Relaxed structures: amorphous SiO2/HfO2 with an oxide layer of 75% In and 25% Sc

Each slab has the added oxide between SiO2 below and HfO2 above. Learned potentials melted, quenched and relaxed it. DFT then relaxed only its middle, for up to 12 steps.

A slab (Hf24In6O108Sc2Si24), relaxed in r2SCAN:
164
Lattice="10.5 0 0 0 10.5 0 0 0 29" pbc="T T F"
O 4.816 9.271 5.289
O 5.303 1.534 5.416
O 2.946 6.941 5.513
O 7.318 10.379 5.5
O 1.127 8.597 5.603
O 5.71 4.229 5.716
Si 5.718 0.02 5.863
O 1.994 0.681 5.933
O 5.503 6.865 5.997
Si 4.252 7.87 6.005
O 0.053 6.23 6.08
O 7.854 5.862 6.215
Si 1.434 7.113 6.198
O 9.991 10.393 6.207
Si 5.011 2.874 6.298
O 3.381 3.003 6.263
O 0.699 2.908 6.373
Si 1.025 9.971 6.432
Si 8.499 0.38 6.513
O 8.59 2.023 6.49
Si 6.28 5.552 6.504
Si 2.096 2.129 6.689
Si 9.253 5.872 7.048
Si 9.8 2.844 7.22
O 5.594 0.103 7.486
O 3.852 8.416 7.472
O 9.397 4.352 7.586
O 5.571 2.79 7.842
O 1.685 7.072 7.818
O 1.512 9.627 7.962
O 8.112 10.235 7.956
O 6.005 5.307 8.105
O 2.183 1.842 8.293
O 9.069 6.907 8.311
Si 2.499 8.381 8.354
O 10.091 1.973 8.556
Si 6.66 10.375 8.668
Si 5.738 3.947 8.981
O 6.902 8.726 9.173
Si 1.056 2.353 9.305
Si 8.382 8.009 9.351
O 1.496 3.915 9.571
O 4.27 4.236 9.735
O 9.444 9.232 9.832
O 6.028 0.611 9.907
O 6.866 3.364 10.038
O 2.487 8.278 9.967
Si 2.801 4.425 10.461
O 8.361 7.032 10.645
O 1.323 1.552 10.665
O 8.459 1.101 10.837
O 2.455 5.898 10.991
Si 9.296 10.227 11.124
O 3.873 0.99 11.21
Si 7.571 2.481 11.287
Si 1.997 7.449 11.322
Si 5.415 0.585 11.409
Si 2.556 1.765 11.692
O 0.344 7.469 11.655
O 2.786 3.393 11.761
Si 9.214 7.527 11.917
O 6.329 1.751 12.127
O 0.062 10.475 12.064
O 8.48 3.388 12.21
O 8.538 9.111 12.157
O 5.607 9.711 12.235
O 2.823 8.027 12.561
O 2.228 1.342 13.21
O 8.611 6.74 13.152
In 7.17 9.994 13.67
Sc 4.276 8.528 13.804
Hf 0.259 0.734 13.874
O 4.378 3.73 13.941
O 0.355 2.775 14.084
O 8.666 0.867 14.243
In 9.034 3.804 14.154
O 6.988 4.602 14.435
O 5.564 7.092 14.399
Hf 2.518 3.121 14.482
Hf 7.463 6.67 14.771
O 5.345 10.12 14.774
Si 5.659 3.764 14.919
O 7.943 8.685 15.168
O 0.92 10.106 15.244
O 9.309 5.706 15.311
O 6.124 2.263 15.449
O 3.338 1.88 15.675
O 1.308 6.908 15.72
O 3.623 8.197 15.681
O 1.727 4.071 16
In 8.021 1.356 16.171
O 8.771 3.241 16.221
O 5.066 4.655 16.187
Si 10.402 6.447 16.225
Hf 4.746 0.705 16.308
Sc 4.742 6.807 16.426
In 1.816 8.827 16.569
O 6.929 7.04 16.865
O 9.822 7.757 17.054
Hf 8.118 8.825 17.207
O 9.363 0.116 17.348
O 6.711 10.443 17.295
O 3.304 10.276 17.386
O 10.323 5.45 17.606
O 3.281 5.492 17.733
Hf 1.607 4.201 17.94
O 5.348 2.033 18.049
Hf 8.723 3.948 18.091
Hf 4.781 3.998 18.101
O 6.798 4.641 18.084
O 0.068 2.877 18.49
O 5.013 7.437 18.476
O 3.007 2.958 18.62
O 1.404 7.909 18.644
O 8.091 2.274 18.901
O 8.257 7.799 19.045
In 3.088 0.917 19.117
Hf 9.947 1.03 19.096
Hf 6.686 6.426 19.085
Hf 6.584 0.875 19.22
Hf 10.202 6.861 19.215
In 3.134 6.912 19.281
O 1.196 0.203 19.618
O 8.625 5.34 19.66
O 1.27 5.43 19.69
O 8.32 10.402 19.742
O 4.983 5.149 19.752
O 4.883 10.483 19.756
O 3.114 1.27 21.329
O 6.609 1.266 21.33
O 10.114 1.265 21.335
O 3.116 6.52 21.336
O 6.611 6.516 21.339
O 10.111 6.515 21.339
O 3.108 3.993 21.531
O 6.61 3.992 21.53
O 10.114 3.989 21.53
O 3.11 9.244 21.534
O 6.612 9.239 21.529
O 10.111 9.24 21.526
Hf 1.361 5.104 21.823
Hf 4.86 5.106 21.824
Hf 8.363 5.106 21.821
Hf 1.36 10.356 21.816
Hf 4.862 10.354 21.817
Hf 8.361 10.355 21.816
Hf 3.111 2.517 22.916
Hf 6.609 2.518 22.914
Hf 10.111 2.519 22.917
Hf 3.111 7.77 22.92
Hf 6.612 7.768 22.921
Hf 10.111 7.772 22.918
O 1.369 1.223 23.289
O 4.863 1.223 23.288
O 8.354 1.227 23.286
O 1.359 3.664 23.349
O 4.857 3.664 23.345
O 8.363 3.666 23.341
O 1.367 6.476 23.293
O 4.861 6.473 23.298
O 8.363 6.475 23.294
O 1.357 8.917 23.343
O 4.862 8.913 23.342
O 8.362 8.917 23.342

A slab (Hf24In6O108Sc2Si24), relaxed in r2SCAN:
164
Lattice="10.5 0 0 0 10.5 0 0 0 29" pbc="T T F"
O 3.835 1.949 5.345
O 5.42 7.312 5.343
O 4.566 9.791 5.427
O 7.179 9.641 5.505
O 4.214 4.76 5.591
O 2.009 0.063 5.778
O 0.617 8.298 5.835
O 9.753 10.49 5.836
O 2.869 7.014 5.882
Si 5.799 8.831 5.91
Si 3.579 0.453 5.988
O 0.619 5.64 5.971
Si 4.319 6.324 6.087
O 7.817 1.751 6.194
Si 3.627 3.347 6.19
Si 8.202 0.136 6.317
Si 0.658 9.84 6.333
O 2.006 3.444 6.368
Si 1.352 7.005 6.431
O 9.778 3.491 6.479
Si 0.667 4.243 6.801
Si 8.435 2.931 7.178
O 5.976 8.555 7.502
O 3.978 0.544 7.566
O 4.425 3.103 7.586
O 7.401 4.099 7.702
O 4.625 6.351 7.689
O 0.725 9.852 7.942
O 8.092 10.269 7.911
O 1.272 7.04 8.064
Si 4.677 1.736 8.425
O 0.771 4.534 8.399
O 8.822 2.155 8.545
Si 5.634 7.336 8.515
O 6.238 1.427 8.748
Si 7.788 0.97 8.96
O 6.863 6.361 8.965
Si 6.987 4.736 9.175
Si 0.815 5.953 9.152
Si 0.443 9.566 9.516
O 9.858 6.389 9.681
O 5.015 8.044 9.795
O 4.03 1.661 9.904
O 8.307 4.343 10.064
O 9.605 9.034 10.112
O 5.752 4.399 10.158
O 1.827 5.822 10.396
O 8.086 0.76 10.516
O 1.592 9.936 10.513
Si 9.053 5.532 10.819
Si 4.407 1.006 11.332
Si 5.242 8.601 11.299
O 6.746 9.326 11.447
O 4.247 9.885 11.402
O 7.932 6.412 11.575
O 1.783 3.524 11.748
Si 7.242 0.387 11.848
O 10.218 5.014 11.799
Si 1.336 5.069 11.752
O 5.921 1.339 11.875
In 5.803 5.514 11.952
In 8.761 8.359 12.046
O 5.026 7.373 12.276
O 3.383 1.607 12.378
In 1.536 9.791 12.628
Si 2.047 2.367 12.845
O 0.173 8.248 12.946
O 1.881 5.93 13.002
O 8.21 0.275 13.112
O 0.93 1.236 13.132
O 4.545 4.342 13.101
O 7.65 8.034 13.711
O 2.979 9.703 14.033
O 2.329 3.063 14.287
O 9.32 5.604 14.323
Sc 5.429 2.955 14.382
O 7.331 2.517 14.506
Hf 3.09 5.071 14.499
Hf 0.321 6.757 14.5
O 4.956 1.038 14.668
O 6.5 4.88 14.817
Si 3.836 0 15.132
Hf 8.427 1.017 15.178
Sc 8.414 4.202 15.242
Si 7.884 8.272 15.234
O 9.726 2.621 15.322
O 1.42 5.38 15.429
O 4.141 6.575 15.413
In 1.084 1.864 15.652
O 9.422 7.951 15.725
O 7.464 9.742 15.83
O 1.387 7.961 15.867
O 10.298 0.12 15.977
O 4.293 4.019 15.95
O 2.866 0.86 16.201
O 6.884 7.441 16.23
O 4.356 9.385 16.24
Hf 5.819 5.703 16.437
Hf 3.186 7.779 16.796
O 7.834 1.534 17.148
O 7.861 5.098 17.09
Hf 0.122 8.986 17.132
O 1.712 2.878 17.452
O 2.706 5.869 17.665
Hf 3.443 3.872 17.797
O 5.029 7.392 17.848
Hf 6.618 8.841 17.838
O 2.054 9.302 17.857
O 8.675 9.64 18.149
Hf 3.495 0.329 18.154
O 4.537 2.203 18.276
Si 8.559 0.765 18.384
O 5.256 4.79 18.399
O 10.323 7.149 18.397
O 5.241 9.996 18.616
O 10.027 1.347 18.699
Hf 8.643 5.746 18.754
In 6.346 2.732 19.144
O 10.367 4.55 19.1
Hf 1.362 6.082 19.164
O 7.378 7.379 19.192
Hf 0.848 2.65 19.267
O 2.328 1.11 19.591
O 7.567 1.054 19.638
O 2.439 4.232 19.67
O 7.645 4.29 19.717
In 4.882 6.477 19.674
O 2.811 7.413 19.729
O 1.062 2.548 21.33
O 6.307 2.564 21.329
O 1.065 6.051 21.331
O 6.31 6.054 21.329
O 1.058 9.557 21.324
O 6.309 9.552 21.322
O 3.586 2.558 21.528
O 8.835 2.558 21.523
O 3.589 6.055 21.524
O 8.841 6.052 21.518
O 3.586 9.557 21.517
O 8.832 9.553 21.528
Hf 2.47 0.806 21.81
Hf 7.723 0.806 21.81
Hf 2.473 4.306 21.816
Hf 7.72 4.306 21.813
Hf 2.473 7.807 21.808
Hf 7.722 7.801 21.81
Hf 5.057 2.558 22.914
Hf 10.307 2.553 22.912
Hf 5.058 6.057 22.914
Hf 10.306 6.052 22.911
Hf 5.056 9.556 22.905
Hf 10.309 9.553 22.909
O 1.1 0.801 23.284
O 3.909 0.804 23.336
O 6.349 0.808 23.277
O 9.16 0.807 23.337
O 1.1 4.302 23.286
O 3.909 4.309 23.345
O 6.351 4.309 23.288
O 9.159 4.306 23.34
O 1.1 7.808 23.278
O 3.91 7.81 23.335
O 6.35 7.806 23.281
O 9.16 7.799 23.337

A slab (Hf24In6O108Sc2Si24), relaxed in r2SCAN:
164
Lattice="10.5 0 0 0 10.5 0 0 0 29" pbc="T T F"
O 3.696 0.195 5.323
O 1.957 2.213 5.361
O 0.95 10.071 5.41
O 6.264 9.827 5.523
O 7.103 7.134 5.696
O 8.821 9.131 5.706
Si 2.177 0.62 5.783
O 6.562 4.452 5.791
O 9.173 5.46 5.787
O 1.336 4.87 5.877
O 0.394 7.495 6.038
O 3.919 3.954 6.135
Si 5.102 0.3 6.179
Si 2.313 3.588 6.227
Si 7.601 5.665 6.233
Si 7.304 8.705 6.151
Si 10.387 9.056 6.194
O 5.554 1.892 6.299
Si 0.138 5.901 6.388
Si 5.445 3.518 6.593
O 2.238 0.575 7.391
O 10.259 9.547 7.737
O 4.855 10.169 7.664
O 2.057 3.175 7.774
O 6.982 8.707 7.764
O 7.612 5.646 7.856
O 0.058 5.784 8.002
O 5.776 3.847 8.183
Si 1.889 1.726 8.459
Si 5.565 8.991 8.529
O 4.657 7.613 8.569
O 1.947 7.651 8.554
O 0.335 1.472 8.855
Si 6.919 4.729 8.987
Si 1.101 6.344 9.115
Si 10.296 10.442 9.065
O 2.725 5.551 9.221
Si 3.309 7.191 9.365
O 7.993 3.773 9.718
O 8.842 0.122 9.819
O 2.778 1.851 9.778
O 6.232 5.623 10.131
O 5.949 9.322 10.063
O 0.742 9.72 10.164
In 3.125 3.742 10.395
O 0.566 6.462 10.581
O 3.24 7.536 10.915
O 4.984 3.513 11.127
Si 8.332 3.578 11.285
Si 8.649 0.533 11.371
O 9.836 4.023 11.539
Si 5.794 4.835 11.508
O 8.175 2.025 11.652
Si 6.007 9.488 11.655
Si 0.809 9.804 11.784
O 1.954 4.602 11.887
O 7.481 10.151 12.086
O 4.797 10.458 12.079
O 2.134 0.104 12.241
O 10.03 0.303 12.216
O 7.227 4.358 12.231
Sc 1.796 6.861 12.201
O 4.926 5.83 12.353
O 0.665 8.422 12.534
Si 0.568 4.152 12.578
O 6.157 8.294 12.739
Si 3.486 10.153 13.004
O 0.792 2.805 13.385
O 3.453 8.61 13.433
O 0.184 5.46 13.526
Hf 4.741 7.087 13.828
O 3.614 0.61 14.299
O 2.995 6.152 14.26
Sc 7.388 9.378 14.307
In 10.218 1.534 14.467
O 6.013 5.743 14.803
O 8.918 0.055 14.922
In 6.874 3.917 15.036
O 8.306 2.522 15.135
Si 10.194 5.626 15.094
O 8.584 5.493 15.268
O 5.814 8.155 15.345
O 6.328 0.124 15.402
O 0.213 7.128 15.536
Hf 3.315 1.9 15.68
O 5.025 3.062 15.698
O 8.4 8.262 15.85
O 1.315 1.748 15.87
O 0.604 4.597 15.975
In 2.585 5.292 15.996
Hf 7.069 6.727 16.23
Hf 7.881 1.014 16.506
Si 9.812 7.923 16.653
Hf 5.171 9.523 16.832
O 3.394 8.668 16.894
O 3.94 0.873 17.238
O 2.902 3.517 17.232
O 6.453 5.24 17.377
O 10.468 9.13 17.422
O 9.622 1.175 17.516
O 7.121 2.707 17.619
In 0.739 2.871 17.581
O 9.352 6.724 17.689
O 2.889 6.231 17.765
In 5.057 3.036 17.916
O 6.25 7.875 17.898
O 6.691 10.478 17.9
O 9.476 3.86 18.033
Hf 2.935 8.098 18.702
Si 8.173 3.228 18.789
Hf 10.307 10.467 18.983
O 4.473 9.54 19.123
Hf 3.135 0.628 19.237
O 1.054 4.342 19.228
Hf 9.918 5.578 19.237
Hf 6.246 5.985 19.216
O 1.263 1.598 19.335
O 4.751 4.507 19.325
O 1.718 9.596 19.268
Hf 2.839 5.152 19.427
Hf 6.804 9.215 19.488
O 7.893 4.659 19.565
O 8.62 9.705 19.566
O 4.528 1.925 19.714
O 1.278 6.863 19.697
O 8.336 2.023 19.794
O 4.446 7.004 19.764
O 7.779 7.274 19.815
O 2.895 0.554 21.371
O 6.399 0.554 21.371
O 9.898 0.554 21.372
O 2.902 5.805 21.371
O 6.404 5.804 21.368
O 9.899 5.803 21.37
O 2.903 3.082 21.571
O 6.405 3.083 21.568
O 9.902 3.082 21.57
O 2.902 8.333 21.566
O 6.401 8.332 21.563
O 9.902 8.332 21.566
Hf 1.151 1.97 21.857
Hf 4.654 1.972 21.856
Hf 8.152 1.97 21.858
Hf 1.152 7.221 21.853
Hf 4.651 7.221 21.851
Hf 8.152 7.22 21.851
Hf 2.903 4.556 22.958
Hf 6.405 4.559 22.956
Hf 9.902 4.556 22.958
Hf 2.901 9.808 22.956
Hf 6.4 9.805 22.955
Hf 9.9 9.806 22.956
O 1.149 0.602 23.33
O 4.649 0.603 23.328
O 8.15 0.603 23.332
O 1.153 5.851 23.326
O 4.654 5.852 23.325
O 8.152 5.855 23.329
O 1.151 3.41 23.385
O 4.656 3.412 23.382
O 8.153 3.413 23.382
O 1.151 8.661 23.378
O 4.652 8.661 23.379
O 8.149 8.662 23.375

A slab (Hf24In6O108Sc2Si24), relaxed in r2SCAN:
164
Lattice="10.5 0 0 0 10.5 0 0 0 29" pbc="T T F"
O 8.274 3.358 5.197
O 6.327 1.685 5.279
O 5.627 4.313 5.513
O 10.084 5.055 5.606
O 4.597 10.316 5.639
O 1.891 0.118 5.737
Si 6.782 3.162 5.769
O 0.167 2.249 5.912
O 9.786 10.264 6.038
Si 9.652 3.538 6.053
O 1.067 7.062 6.059
O 9.02 7.674 6.079
O 7.184 9.766 6.141
Si 5.993 0.391 6.206
O 3.271 8.268 6.278
Si 0.534 0.724 6.441
O 3.303 5.57 6.354
Si 10.114 6.482 6.417
Si 3.222 9.884 6.359
Si 8.67 9.215 6.569
Si 4.653 4.762 6.778
Si 2.508 6.942 6.771
O 6.888 3.154 7.397
O 4.352 3.371 7.615
O 9.363 3.619 7.636
O 5.704 0.952 7.73
O 5.41 5.811 7.744
O 3.261 10.345 7.911
O 9.987 6.098 8.009
O 0.81 0.624 8.07
Si 5.638 2.513 8.203
O 8.748 9.251 8.191
O 2.224 7.022 8.363
Si 9.175 4.836 8.675
O 6.569 7.898 8.689
O 7.698 5.417 8.939
Si 6.348 6.304 8.944
Si 2.168 0.381 8.96
Si 7.867 8.636 9.404
O 1.759 9.44 9.669
O 5.805 2.805 9.754
Si 2.116 7.869 9.76
O 10.008 4.949 10.06
O 2.496 1.377 10.186
O 8.78 7.553 10.269
O 5.748 6.022 10.416
O 7.338 9.785 10.389
O 8.41 2.778 10.575
O 0.871 7.201 10.609
Si 9.946 6.518 10.722
O 3.41 7.647 10.653
Si 6.855 2.768 10.995
O 6.447 1.425 11.782
Si 2.044 1.666 11.761
O 1.026 2.885 11.829
In 9.684 3.727 11.878
Si 7.037 10.423 11.854
O 6.657 4.054 11.966
Si 5.983 5.547 11.968
O 9.683 5.864 12.191
O 1.217 0.363 12.436
In 3.339 6.939 12.513
O 5.819 9.57 12.528
O 3.411 1.986 12.628
O 4.552 5.403 12.708
O 6.902 6.601 12.742
O 8.36 10.416 12.725
O 3.417 8.913 13.441
In 9.909 0.908 13.464
O 1.531 7.014 13.539
In 8.641 6.808 13.701
In 1.317 9.118 13.741
O 9.354 2.849 13.789
Si 4.844 9.605 13.799
O 9.752 8.546 14.006
Si 3.753 1.91 14.231
O 4.64 0.574 14.44
O 10.122 5.633 14.93
O 2.3 1.928 14.958
Si 1.058 6.43 15.028
O 5.504 8.701 14.968
O 0.358 10.478 15.123
O 4.508 3.08 15.168
O 2.221 5.409 15.437
Sc 9.435 3.765 15.568
O 7.652 4.8 15.605
O 7.89 7.499 15.573
O 0.836 7.728 15.97
Si 6.74 8.68 15.964
Hf 9.642 8.947 16.087
O 7.73 9.907 16.081
Hf 2.452 3.614 16.229
In 6.293 3.283 16.387
O 0.548 3.038 16.552
Sc 1.264 0.865 16.815
O 8.343 2.808 17.111
Hf 7.612 6.153 17.149
O 6.234 7.849 17.292
O 5.902 5.107 17.422
O 2.872 2.096 17.499
O 2.339 9.854 17.493
O 9.968 10.385 17.493
O 9.121 7.827 17.945
O 2.401 4.529 18.124
O 9.107 5.167 18.272
O 5.695 2.742 18.394
O 5.841 10.103 18.549
Hf 9.087 3.115 18.937
O 1.018 1.125 19.112
Hf 5.801 8.186 19.249
Hf 2.34 2.652 19.289
O 7.108 6.437 19.327
O 4.451 6.485 19.338
Hf 9.273 10.125 19.321
Hf 5.76 4.751 19.367
Hf 2.359 10.023 19.382
O 8.173 1.304 19.472
Hf 5.775 1.159 19.581
Hf 2.597 5.771 19.6
O 0.811 6.57 19.628
Hf 9.381 6.725 19.576
O 3.742 1.173 19.811
O 0.49 3.57 19.931
O 7.524 3.825 20.002
O 3.985 8.901 20.011
O 7.721 8.889 19.995
O 0.474 9.166 19.989
O 3.911 3.977 20.055
O 2.298 5.14 21.605
O 5.8 5.144 21.606
O 9.291 5.144 21.607
O 2.298 10.389 21.6
O 5.799 10.392 21.602
O 9.29 10.393 21.601
O 2.301 2.614 21.796
O 5.803 2.616 21.801
O 9.301 2.617 21.799
O 2.301 7.863 21.798
O 5.801 7.865 21.802
O 9.3 7.866 21.799
Hf 0.551 3.729 22.087
Hf 4.051 3.729 22.087
Hf 7.551 3.734 22.09
Hf 0.551 8.977 22.083
Hf 4.053 8.978 22.084
Hf 7.55 8.983 22.087
Hf 2.301 1.141 23.183
Hf 5.802 1.143 23.187
Hf 9.3 1.144 23.186
Hf 2.301 6.392 23.188
Hf 5.802 6.393 23.191
Hf 9.299 6.394 23.19
O 0.552 2.289 23.612
O 4.05 2.288 23.613
O 7.552 2.29 23.614
O 0.549 5.098 23.558
O 4.051 5.098 23.561
O 7.548 5.1 23.569
O 0.551 7.54 23.613
O 4.05 7.54 23.615
O 7.552 7.542 23.616
O 0.548 10.348 23.553
O 4.05 10.347 23.555
O 7.549 10.349 23.563

A slab (Hf24In6O108Sc2Si24), relaxed in r2SCAN:
164
Lattice="10.5 0 0 0 10.5 0 0 0 29" pbc="T T F"
O 8.019 7.15 5.235
O 6.321 9.27 5.341
O 5.318 6.712 5.487
O 4.869 4.063 5.628
O 8.17 0.663 5.691
Si 6.573 7.713 5.813
O 5.598 1.404 5.862
O 0.346 6.641 5.883
O 3.066 2.214 6.04
Si 6.651 0.181 6.127
O 2.818 5.676 6.134
Si 4.449 5.534 6.228
O 0.367 1.914 6.279
Si 9.285 6.987 6.274
Si 4.62 2.615 6.36
O 8.524 3.012 6.46
Si 9.27 1.555 6.556
O 1.88 10.378 6.606
Si 1.857 1.486 6.838
Si 1.638 6.504 6.884
O 9.398 8.479 6.926
O 8.886 5.684 7.156
O 2.342 7.92 7.204
O 6.735 7.722 7.433
Si 8.494 4.187 7.572
O 6.513 10.289 7.725
O 4.791 5.529 7.823
Si 1.972 9.331 7.839
O 9.37 0.597 7.879
O 4.869 2.918 7.962
Si 9.541 9.507 8.182
O 7.057 4.287 8.273
O 2.27 1.735 8.425
O 1.124 5.967 8.351
Si 6.81 8.898 8.543
O 9.59 3.572 8.6
Si 5.484 4.293 8.617
O 0.569 9.319 8.675
O 3.149 9.835 8.831
O 8.327 9.004 9.177
Si 2.706 0.739 9.612
O 5.752 8.621 9.695
Si 1.146 6.023 9.968
Si 9.996 3.615 10.191
O 5.276 4.27 10.198
O 0.863 4.471 10.413
O 3.791 1.537 10.472
O 2.636 6.471 10.489
O 0.016 7.016 10.498
O 1.61 0.386 10.727
O 10.151 2.135 10.798
O 8.802 4.373 10.993
Si 5.683 8.988 11.241
O 9.753 10.071 11.443
Si 0.26 0.795 11.51
O 5.361 0.016 11.609
Si 5.27 4.189 11.815
In 9.422 8.075 11.767
Si 3.445 6.653 11.868
O 4.59 7.94 11.861
O 7.189 8.873 11.873
Si 4.324 1.239 11.97
O 4.164 5.279 12.276
O 4.954 2.683 12.383
O 6.663 4.7 12.418
Si 8.283 4.772 12.479
O 8.753 6.287 12.897
O 2.547 7.274 13.024
O 3.351 0.559 13.102
O 0.586 1.259 13.092
Si 7.435 9.712 13.336
O 7.906 0.74 13.451
O 8.754 3.665 13.595
O 8.789 8.883 13.731
In 3.793 8.95 13.828
O 5.965 9.468 14.025
Hf 9.362 1.774 14.368
O 1.791 9.239 14.514
Hf 1.97 0.726 14.678
O 2.292 5.087 14.92
In 8.685 7.331 15.013
In 1.895 7.119 15.081
O 0.099 3.514 15.404
O 0.106 0.837 15.613
O 3.958 7.853 15.584
O 3.828 0.264 15.719
Si 1.612 3.977 15.832
In 8.642 4.229 15.752
O 7.474 5.855 15.796
O 10.479 6.702 15.778
O 2.413 2.522 15.904
O 8.094 2.173 15.99
Sc 5.503 9.502 16.033
O 7.259 8.429 16.125
O 1.615 4.76 17.346
O 5.761 0.371 17.531
In 3.471 1.287 17.53
O 1.914 7.506 17.479
O 1.899 10.323 17.488
O 9.27 4.932 17.596
O 5.414 5.685 17.613
Hf 7.059 7.042 17.593
O 5.361 8.278 17.637
O 8.951 10.326 17.647
Hf 3.838 7.003 17.687
Sc 0.242 1.007 17.756
Hf 7.597 1.327 17.851
Hf 0.188 6.454 17.915
O 9 7.493 17.867
O 4.019 3.107 18.471
O 1.563 2.255 18.638
O 9.302 2.255 18.603
O 6.943 3.128 18.588
Hf 5.442 4.368 19.129
Hf 1.912 9.209 19.117
Hf 2.126 3.976 19.165
Hf 8.79 4.035 19.233
Hf 9.046 9.087 19.213
Hf 5.487 9.578 19.227
O 3.69 8.193 19.295
O 7.141 8.267 19.318
O 0.318 7.955 19.397
O 3.762 0.239 19.56
O 0.27 5.133 19.617
O 7.25 5.449 19.625
O 3.649 5.467 19.551
O 0.227 10.49 19.631
O 7.211 0.317 19.673
O 1.98 4.252 21.291
O 5.475 4.254 21.293
O 8.985 4.256 21.293
O 1.975 9.503 21.285
O 5.485 9.505 21.286
O 8.979 9.506 21.286
O 1.984 1.532 21.474
O 5.478 1.532 21.479
O 8.981 1.532 21.479
O 1.981 6.778 21.483
O 5.48 6.78 21.481
O 8.978 6.781 21.481
Hf 0.232 0.413 21.766
Hf 3.73 0.414 21.764
Hf 7.229 0.415 21.767
Hf 0.229 5.662 21.776
Hf 3.73 5.661 21.776
Hf 7.229 5.664 21.773
Hf 1.982 2.996 22.872
Hf 5.479 2.997 22.874
Hf 8.983 2.997 22.872
Hf 1.98 8.247 22.87
Hf 5.481 8.249 22.87
Hf 8.98 8.252 22.87
O 0.234 4.29 23.25
O 3.725 4.288 23.249
O 7.23 4.291 23.244
O 0.229 9.542 23.241
O 3.727 9.538 23.232
O 7.232 9.544 23.242
O 0.233 1.847 23.292
O 3.73 1.844 23.299
O 7.229 1.85 23.295
O 0.228 7.1 23.298
O 3.732 7.098 23.302
O 7.228 7.101 23.299

A slab (Hf24In6O108Sc2Si24), relaxed in r2SCAN:
164
Lattice="10.5 0 0 0 10.5 0 0 0 29" pbc="T T F"
O 5.676 0.878 5.188
O 5.989 3.707 5.321
O 4.788 8.552 5.404
O 7.83 5.786 5.596
O 5.156 6.067 5.951
O -0.001 6.681 6.043
Si 5.198 10.013 6.008
Si 5.959 2.256 6.071
Si 6.423 5.077 6.097
O 2.629 6.923 6.083
Si 4.192 7.309 6.31
O 8.448 8.192 6.444
O 2.158 2.069 6.465
O 1.403 4.589 6.46
Si 8.938 6.659 6.451
O 8.978 0.225 6.679
O 7.445 2.252 6.694
O 3.774 10.405 6.677
Si 1.363 6.176 6.783
O 10.113 2.678 6.986
O 6.44 9.789 7.029
Si 1.163 3.161 7.147
O 4.737 2.256 7.171
Si 8.029 9.513 7.237
Si 3.377 1.341 7.261
Si 8.837 1.728 7.291
O 6.666 4.734 7.691
O 4.245 7.67 7.908
O 8.926 6.031 7.961
O 1.363 6.406 8.411
O 6.693 7.176 8.532
Si 7.486 5.762 8.645
O 1.645 3.34 8.702
O 2.813 1.052 8.758
O 8.263 9.516 8.847
O 8.643 1.626 8.899
Si 5.213 7.354 9.149
Si 2.391 2.319 9.738
Si 8.726 0.253 9.797
O 4.965 5.881 9.844
Si 1.006 6.554 9.944
O 7.505 5.307 10.187
O 10.216 10.296 10.241
O 1.32 8.126 10.292
O 5.135 8.414 10.369
O 3.636 3.055 10.484
O 1.908 5.408 10.621
O 10.062 6.286 10.68
O 1.494 1.797 10.958
Si 6.085 5.444 10.966
O 7.855 0.478 11.136
Si 0.457 9.19 11.155
O 5.795 3.988 11.582
Si 4.225 3.685 11.853
Si 5.478 8.117 11.957
O 5.987 6.575 12.108
O 9.91 8.393 12.131
O 1.438 10.013 12.14
Si 1.944 5.168 12.223
Si 10.05 6.773 12.257
Si 1.248 1.128 12.4
O 3.58 5.109 12.394
O 6.827 8.902 12.363
Si 7.306 10.407 12.55
O 1.415 3.81 12.849
O 1.17 6.555 12.769
O 10.26 1.499 12.89
O 4.238 8.564 12.892
O 5.992 0.774 12.994
O 4.174 2.758 13.158
O 9.059 6.016 13.21
O 2.243 1.26 13.689
In 4.131 0.027 13.777
O 8.389 10.478 13.767
Si 9.29 1.276 14.167
In 6.025 2.55 14.213
O 8.237 2.501 14.326
Sc 2.558 3.359 14.516
Sc 2.576 7.468 14.465
In 8.585 4.645 14.626
O 6.563 4.476 14.657
O 2.216 5.425 14.848
O 2.947 9.421 15.076
O 4.728 1.323 15.373
O 10.204 1.123 15.532
O 10.342 4.085 15.553
O 4.106 7.166 15.655
In 1.566 0.175 15.757
O 4.113 3.9 15.769
O 0.988 7.661 15.838
In 5.393 5.59 15.993
O 2.146 2.107 16.326
Hf 0.917 5.663 16.296
O 7.105 6.746 16.317
Hf 4.261 2.352 17.048
Hf 0.046 2.614 17.246
In 3.685 8.183 17.437
O 9.792 6.344 17.474
O 5.95 1.379 17.655
O 1.396 4.228 17.682
O 5.519 9.251 17.7
O 1.894 9.533 17.666
O 8.887 1.333 17.835
O 5.709 3.918 17.777
O 8.973 3.85 17.857
Hf 7.07 7.884 17.863
O 8.938 8.928 17.894
O 2.119 6.754 17.993
Hf 0.311 8.02 18.116
O 5.062 6.727 18.239
Hf 7.371 2.624 18.378
O 0.788 1.524 18.74
O 3.702 1.31 18.805
Hf 5.479 0.093 19.251
Hf 9.154 5.379 19.264
O 7.418 6.477 19.257
Hf 8.852 10.453 19.315
Hf 2.082 0.208 19.379
Hf 5.599 5.232 19.361
Hf 1.838 5.266 19.387
O 0.238 6.721 19.708
O 7.237 1.276 19.816
O 3.713 4.467 19.769
O 7.187 9.295 19.754
O 3.76 9.405 19.813
O 0.24 9.481 19.755
O 7.298 4.046 19.867
O 0.22 4.129 19.913
O 1.994 0.05 21.477
O 5.494 0.054 21.477
O 8.986 0.055 21.478
O 1.995 5.3 21.476
O 5.492 5.303 21.475
O 8.986 5.304 21.476
O 1.998 2.774 21.668
O 5.499 2.777 21.673
O 8.998 2.779 21.674
O 1.999 8.025 21.669
O 5.499 8.028 21.674
O 8.997 8.029 21.674
Hf 0.248 3.891 21.96
Hf 3.748 3.892 21.96
Hf 7.247 3.894 21.963
Hf 0.249 9.141 21.961
Hf 3.749 9.142 21.961
Hf 7.247 9.145 21.965
Hf 1.998 1.305 23.06
Hf 5.498 1.306 23.063
Hf 8.997 1.308 23.062
Hf 1.999 6.554 23.058
Hf 5.499 6.555 23.062
Hf 8.997 6.558 23.061
O 0.245 0.012 23.43
O 3.749 0.012 23.433
O 7.244 0.015 23.437
O 0.245 5.262 23.428
O 3.748 5.261 23.432
O 7.243 5.264 23.435
O 0.251 2.453 23.486
O 3.746 2.454 23.487
O 7.249 2.457 23.489
O 0.251 7.703 23.486
O 3.748 7.703 23.487
O 7.25 7.706 23.489
